Relaxed crystal structures

La2Si3O9 (P-1), relaxed in r2SCAN+rVV10:
{"group": "P-1", "cell": {"a": 6.741, "b": 6.811, "c": 9.777, "alpha": 74, "beta": 94.43, "gamma": 77.24}, "sites": [["La", "2i", 0.2306, 0.2679, -0.0005], ["La", "2i", 0.4809, 0.7494, 0.3501], ["Si", "2i", -0.0289, 0.0284, 0.7101], ["Si", "2i", 0.2697, 0.7914, 0.9666], ["Si", "2i", 0.3257, 0.6804, 0.7045], ["O", "2i", 0.147, 0.735, 0.3735], ["O", "2i", 0.1412, 0.6217, 0.0205], ["O", "2i", 0.1123, 0.0181, 0.8656], ["O", "2i", 0.204, 0.0963, 0.2451], ["O", "2i", 0.1516, 0.9056, 0.6364], ["O", "2i", 0.2512, 0.4664, 0.7531], ["O", "2i", 0.4077, 0.8507, 0.0816], ["O", "2i", 0.5021, 0.3565, 0.3967], ["O", "2i", 0.4287, 0.7141, 0.8584]]}
